Relaxed surfaces of Fe13Pt3 (Amm2)

Miller indices refer to the conventional cell with roughly a = 5.8 Å, b = 8.3 Å, c = 8.4 Å. A slab's termination, or an adsorbate's site, needn't be the most stable one. Unless it was free, the lattice is the bulk crystal's, which may come from another functional.

A (001) slab (39 Fe and 9 Pt atoms, net moment 115.8 μB), relaxed in r2SCAN with the first 16 atoms held:
48
Lattice="5.8055 0 0 0 8.3234 0 0 0 24.8842" pbc="T T F"
Pt 1.42 4.162 11.298
Pt 4.386 4.162 11.298
Fe 1.42 0 11.409
Fe 4.385 0 11.409
Fe 0 1.99 11.357
Fe 2.903 2.038 11.37
Fe 0 6.333 11.357
Fe 2.903 6.285 11.37
Fe 0 0 13.385
Fe 2.903 0 13.373
Fe 1.427 2.057 13.441
Fe 4.379 2.057 13.441
Fe 1.427 6.267 13.441
Fe 4.379 6.267 13.441
Fe 0 4.162 13.51
Pt 2.903 4.162 13.586
Pt 1.385 0 7.186
Pt 4.42 0 7.186
Fe 2.903 2.114 7.237
Fe 0 2.172 7.198
Fe 1.479 4.162 7.227
Fe 4.327 4.162 7.227
Fe 0 6.152 7.198
Fe 2.903 6.21 7.237
Fe 0 4.162 9.155
Fe 2.903 4.162 9.174
Fe 0 0 9.306
Fe 1.425 2.118 9.267
Fe 4.38 2.118 9.267
Fe 1.425 6.205 9.267
Fe 4.38 6.205 9.267
Pt 2.903 0 9.407
Pt 1.433 0 15.473
Pt 4.372 0 15.473
Fe 2.903 2.136 15.547
Fe 0 2.166 15.538
Fe 0 6.157 15.538
Fe 2.903 6.188 15.547
Fe 1.413 4.162 15.626
Fe 4.393 4.162 15.626
Fe 1.429 2.111 17.582
Fe 4.377 2.111 17.582
Fe 0 4.162 17.623
Fe 2.903 4.162 17.553
Fe 1.429 6.213 17.582
Fe 4.377 6.213 17.582
Fe 0 0 17.672
Pt 2.903 0 17.722

A (111) slab (39 Fe and 9 Pt atoms, net moment 116.9 μB), relaxed in r2SCAN with the first 16 atoms held:
48
Lattice="5.904 0 0 0.0369 8.2801 0 0 0 24.6617" pbc="T T F"
Fe 2.837 0.01 11.249
Fe 1.397 1.986 11.298
Fe 4.41 2.009 11.284
Fe 5.892 4.076 11.322
Fe 1.442 6.208 11.295
Pt 4.447 6.226 11.288
Fe 5.937 8.277 11.262
Pt 2.823 4.036 11.361
Fe 2.862 2.014 13.349
Fe 5.908 2.038 13.326
Fe 1.442 8.209 13.33
Pt 4.447 8.217 13.312
Fe 1.397 4.065 13.412
Fe 4.41 4.079 13.389
Fe 0.031 6.093 13.409
Fe 2.878 6.11 13.393
Fe 0.058 4.123 7.095
Fe 2.814 4.121 7.137
Fe 1.451 2.028 7.246
Pt 4.44 2.092 7.223
Fe 1.42 6.173 7.163
Fe 4.456 6.159 7.19
Pt 2.902 8.172 7.19
Fe 5.849 8.223 7.209
Fe 1.429 4.125 9.176
Pt 4.449 4.146 9.159
Fe 0.046 6.227 9.186
Fe 2.891 6.197 9.2
Fe 4.438 8.247 9.242
Fe 1.436 8.254 9.235
Fe 0.017 2 9.265
Fe 2.87 2.033 9.257
Fe 1.399 2.019 15.433
Pt 4.42 2.006 15.43
Fe 2.855 4.092 15.389
Fe 5.889 4.081 15.425
Fe 4.418 6.108 15.409
Fe 1.397 6.072 15.454
Pt 2.808 8.126 15.527
Fe 5.907 8.158 15.464
Fe 1.454 4.089 17.396
Fe 4.465 8.203 17.446
Fe 0.052 2.015 17.545
Fe 2.797 1.978 17.49
Pt 4.349 4.068 17.451
Fe 5.849 6.136 17.459
Fe 2.933 6.156 17.487
Fe 1.345 8.17 17.59

A (011) slab (26 Fe and 6 Pt atoms, net moment 78.1 μB), relaxed in r2SCAN with the first 16 atoms held:
32
Lattice="5.8055 0 0 0 5.904 0 0 0 24.4887" pbc="T T F"
Fe 0 0.004 9.976
Fe 2.903 3.042 10.002
Fe 0 3.067 9.958
Fe 2.903 5.9 9.968
Pt 1.42 1.494 11.457
Pt 4.386 1.494 11.457
Fe 1.427 4.499 11.475
Fe 4.379 4.499 11.475
Fe 0 0.006 13.039
Fe 2.903 0.049 13.014
Fe 0 3.063 13.016
Pt 2.903 3.118 13.07
Fe 1.427 1.531 14.461
Fe 4.379 1.531 14.461
Fe 1.42 4.544 14.488
Fe 4.385 4.544 14.488
Pt 2.903 2.998 7.148
Fe 2.903 0.158 7.194
Fe 0 2.898 7.192
Fe 0 0.094 7.261
Fe 1.435 4.505 8.532
Fe 4.37 4.505 8.532
Fe 1.432 1.506 8.584
Fe 4.374 1.506 8.584
Fe 0 0.04 15.946
Fe 2.903 0.05 15.907
Fe 0 3.069 15.893
Fe 2.903 3.072 15.9
Pt 1.457 1.572 17.335
Pt 4.349 1.572 17.335
Fe 1.455 4.478 17.252
Fe 4.351 4.478 17.252

A (010) slab (39 Fe and 9 Pt atoms, net moment 116.9 μB), relaxed in r2SCAN with the first 16 atoms held:
48
Lattice="5.8055 0 0 0 8.3755 0 0 0 24.715" pbc="T T F"
Fe 0 2.166 11.272
Fe 2.903 2.179 11.32
Fe 1.427 4.25 11.338
Fe 4.379 4.25 11.338
Fe 1.427 0.062 11.387
Fe 4.379 0.062 11.387
Fe 2.903 6.366 11.405
Fe 0 6.354 11.453
Fe 0 0.006 13.443
Pt 1.42 2.107 13.443
Pt 4.386 2.107 13.443
Fe 0 4.319 13.443
Pt 2.903 4.395 13.443
Fe 1.42 6.406 13.443
Fe 4.385 6.406 13.443
Fe 2.903 8.369 13.443
Fe 0 6.322 7.077
Fe 1.361 0.082 7.234
Fe 4.444 0.082 7.234
Fe 2.903 2.177 7.247
Fe 2.903 6.356 7.178
Fe 0 2.201 7.27
Fe 1.499 4.242 7.28
Fe 4.306 4.242 7.28
Fe 0 0.142 9.307
Pt 2.903 0.206 9.264
Fe 1.418 2.223 9.269
Fe 4.387 2.223 9.269
Fe 0 4.199 9.273
Fe 2.903 4.187 9.308
Pt 1.413 6.3 9.275
Pt 4.392 6.3 9.275
Fe 1.431 0.077 15.507
Fe 4.374 0.077 15.507
Fe 0 6.365 15.471
Fe 2.903 6.35 15.472
Fe 0 2.167 15.627
Fe 2.903 2.184 15.585
Fe 1.42 4.236 15.555
Fe 4.386 4.236 15.555
Pt 1.452 6.311 17.546
Pt 4.353 6.311 17.546
Fe 0 0.102 17.557
Pt 2.903 0.213 17.598
Fe 1.41 2.207 17.593
Fe 4.396 2.207 17.593
Fe 0 4.217 17.607
Fe 2.903 4.19 17.551

A (100) slab (26 Fe and 6 Pt atoms, net moment 78.5 μB), relaxed in r2SCAN with the first 16 atoms held:
32
Lattice="5.904 0 0 -0.0369 5.9039 0 0 0 24.3551" pbc="T T F"
Fe 3.067 0.014 10.013
Fe 5.873 2.837 10.013
Fe 3.026 2.86 10.013
Fe -0.033 5.9 10.013
Fe 1.494 1.415 11.44
Fe 4.507 1.388 11.433
Pt 1.457 4.419 11.433
Fe 4.462 4.401 11.44
Fe 5.9 0.004 12.915
Pt 3.081 2.806 12.915
Fe 0.012 2.862 12.915
Fe 3.005 5.874 12.915
Fe 1.494 1.415 14.391
Fe 4.507 1.388 14.398
Pt 1.457 4.419 14.398
Fe 4.462 4.401 14.391
Pt 3.117 2.769 7.091
Fe 5.858 0.045 7.219
Fe 3.069 0.107 7.17
Fe 5.78 2.834 7.17
Pt 1.464 4.412 8.492
Fe 1.484 1.442 8.573
Fe 4.504 1.391 8.601
Fe 4.434 4.411 8.573
Fe 3.038 0.018 15.843
Fe 3.045 2.841 15.789
Fe 5.869 2.866 15.843
Fe -0.015 5.882 15.916
Fe 1.526 1.544 17.184
Fe 4.44 1.454 17.178
Pt 1.568 4.309 17.232
Fe 4.333 4.369 17.184

A (013) slab (52 Fe and 12 Pt atoms, net moment 157.3 μB), relaxed in r2SCAN with the first 24 atoms held:
64
Lattice="5.8055 0 0 0 13.1687 0 0 0 24.1917" pbc="T T F"
Fe 2.903 0.042 10.434
Fe 0 0.084 10.407
Fe 0 6.601 10.491
Pt 2.903 6.626 10.564
Pt 1.42 11.175 11.041
Pt 4.386 11.175 11.041
Fe 1.427 4.584 11.096
Fe 4.379 4.584 11.096
Fe 0 2.616 11.696
Fe 2.903 2.612 11.685
Fe 0 9.135 11.788
Fe 2.903 9.185 11.785
Fe 1.427 0.684 12.404
Fe 4.379 0.684 12.404
Fe 1.42 7.265 12.47
Fe 4.385 7.265 12.47
Fe 2.903 5.32 13.081
Fe 0 5.362 13.054
Fe 0 11.879 13.138
Pt 2.903 11.903 13.211
Pt 1.42 3.284 13.688
Pt 4.386 3.284 13.688
Fe 1.427 9.861 13.743
Fe 4.379 9.861 13.743
Fe 1.46 9.952 7.262
Fe 4.346 9.952 7.262
Fe 1.389 3.457 7.353
Fe 4.416 3.457 7.353
Fe 0 1.368 7.847
Fe 0 8 7.824
Pt 2.903 1.408 7.851
Fe 2.903 7.992 7.88
Pt 1.41 5.901 8.354
Pt 4.396 5.901 8.354
Fe 1.446 12.522 8.399
Fe 4.36 12.522 8.399
Fe 2.903 10.532 9.046
Fe 0 10.556 9.018
Fe 0 3.892 9.229
Fe 2.903 3.957 9.22
Fe 1.431 1.979 9.809
Fe 4.374 1.979 9.809
Fe 1.42 8.608 9.777
Fe 4.385 8.608 9.777
Fe 2.903 7.897 14.346
Fe 0 1.235 14.414
Fe 2.903 1.272 14.397
Fe 0 7.899 14.374
Fe 1.426 5.919 14.985
Fe 4.38 5.919 14.985
Fe 1.416 12.517 15.131
Fe 4.39 12.517 15.131
Fe 0 4.04 15.84
Fe 0 10.574 15.767
Fe 2.903 10.588 15.787
Pt 2.903 3.988 15.925
Fe 1.443 1.922 16.322
Fe 4.362 1.922 16.322
Pt 1.468 8.497 16.331
Pt 4.338 8.497 16.331
Fe 0 0.015 16.927
Fe 2.903 6.344 16.865
Fe 0 6.402 16.874
Fe 2.903 13.154 16.892

A (211) slab (52 Fe and 12 Pt atoms, net moment 157.8 μB), relaxed in r2SCAN with the first 24 atoms held:
64
Lattice="5.904 0 0 0.0737 13.1578 0 0 0 23.9965" pbc="T T F"
Pt 2.823 1.237 10.426
Fe 5.892 1.288 10.401
Fe 0.068 7.844 10.412
Fe 2.915 7.864 10.402
Fe 1.442 3.32 11.046
Pt 4.447 3.339 11.045
Fe 1.479 9.877 11.002
Pt 4.483 9.89 10.988
Fe 0.033 5.294 11.665
Fe 2.874 5.31 11.658
Fe 0.078 11.881 11.662
Fe 2.936 11.85 11.677
Fe 1.434 7.171 12.326
Fe 4.447 7.197 12.32
Fe 1.397 0.619 12.381
Fe 4.41 0.64 12.364
Fe 0.031 2.546 13.017
Fe 2.878 2.566 13.007
Pt 2.86 9.097 13.031
Fe 5.929 9.147 13.006
Fe 1.442 4.579 13.607
Pt 4.447 4.592 13.593
Pt 4.483 11.199 13.65
Fe 1.479 11.18 13.651
Fe 1.397 4.567 7.238
Fe 1.528 11.194 7.248
Fe 4.508 4.349 7.281
Fe 4.436 11.059 7.321
Pt 2.956 6.409 7.778
Fe 5.837 6.524 7.835
Fe 3.004 13.104 7.835
Fe 5.944 13.074 7.797
Pt 4.463 1.951 8.325
Fe 1.395 1.989 8.38
Fe 1.542 8.543 8.411
Pt 4.463 8.584 8.413
Fe 0.1 10.531 9.046
Fe 2.889 3.903 9.084
Fe 0.063 3.966 9.086
Fe 2.892 10.563 9.075
Fe 1.45 5.911 9.738
Fe 1.459 12.454 9.707
Fe 4.488 12.46 9.733
Fe 4.459 5.904 9.763
Fe 2.839 0.024 14.253
Fe 5.885 0 14.292
Fe 0.04 6.598 14.274
Fe 2.902 6.584 14.276
Fe 1.384 1.918 14.924
Fe 4.429 1.968 14.888
Fe 1.422 8.542 15.015
Fe 4.459 8.569 14.972
Pt 2.821 3.848 15.71
Fe 5.905 3.897 15.652
Fe 0.065 10.504 15.709
Fe 2.905 10.469 15.677
Fe 1.487 5.958 16.201
Pt 4.459 6.017 16.223
Fe 1.525 12.517 16.201
Pt 4.386 12.562 16.204
Fe 5.89 1.294 16.741
Fe 2.855 1.458 16.73
Fe 5.934 7.918 16.812
Fe 2.905 7.959 16.76

A (031) slab (52 Fe and 12 Pt atoms, net moment 157.7 μB), relaxed in r2SCAN with the first 24 atoms held:
64
Lattice="5.8055 0 0 0 13.2347 0 0 0 24.1376" pbc="T T F"
Fe 1.427 3.373 10.447
Fe 4.379 3.373 10.447
Pt 1.42 9.95 10.408
Pt 4.386 9.95 10.408
Fe 0 5.406 10.999
Fe 2.903 5.403 11.049
Fe 0 12.05 11.104
Pt 2.903 12.123 11.128
Fe 1.427 7.363 11.718
Fe 4.379 7.363 11.718
Fe 1.42 0.797 11.76
Fe 4.385 0.797 11.76
Fe 0 2.672 12.381
Fe 2.903 2.661 12.377
Fe 2.903 9.351 12.446
Fe 0 9.324 12.488
Pt 1.42 4.666 13.042
Pt 4.386 4.666 13.042
Fe 1.427 11.323 13.081
Fe 4.379 11.323 13.081
Fe 0 0.122 13.633
Fe 2.903 0.119 13.683
Fe 0 6.766 13.737
Pt 2.903 6.839 13.762
Fe 2.903 6.626 7.345
Fe 0 6.696 7.31
Fe 2.903 13.004 7.271
Fe 0 13.168 7.259
Pt 1.469 1.932 7.827
Pt 4.336 1.932 7.827
Fe 1.468 8.609 7.863
Fe 4.338 8.609 7.863
Fe 0 10.659 8.293
Fe 0 4.047 8.432
Pt 2.903 4.164 8.408
Fe 2.903 10.657 8.356
Fe 1.408 6.056 9.145
Fe 4.397 6.056 9.145
Fe 1.415 12.587 9.093
Fe 4.39 12.587 9.093
Fe 0 1.381 9.823
Fe 2.903 1.379 9.826
Fe 2.903 7.937 9.782
Fe 0 7.955 9.76
Fe 1.431 2.105 14.358
Fe 4.375 2.105 14.358
Fe 1.415 8.748 14.39
Fe 4.391 8.748 14.39
Fe 2.903 10.651 14.948
Fe 0 10.678 14.978
Fe 0 4.079 15.114
Fe 2.903 4.136 15.085
Pt 1.457 12.661 15.699
Pt 4.348 12.661 15.699
Fe 1.402 6.078 15.758
Fe 4.403 6.078 15.758
Fe 0 1.522 16.295
Fe 0 8.105 16.285
Fe 2.903 8.12 16.285
Pt 2.903 1.655 16.393
Fe 1.459 10.118 16.791
Fe 4.346 10.118 16.791
Fe 1.398 3.577 16.919
Fe 4.407 3.577 16.919
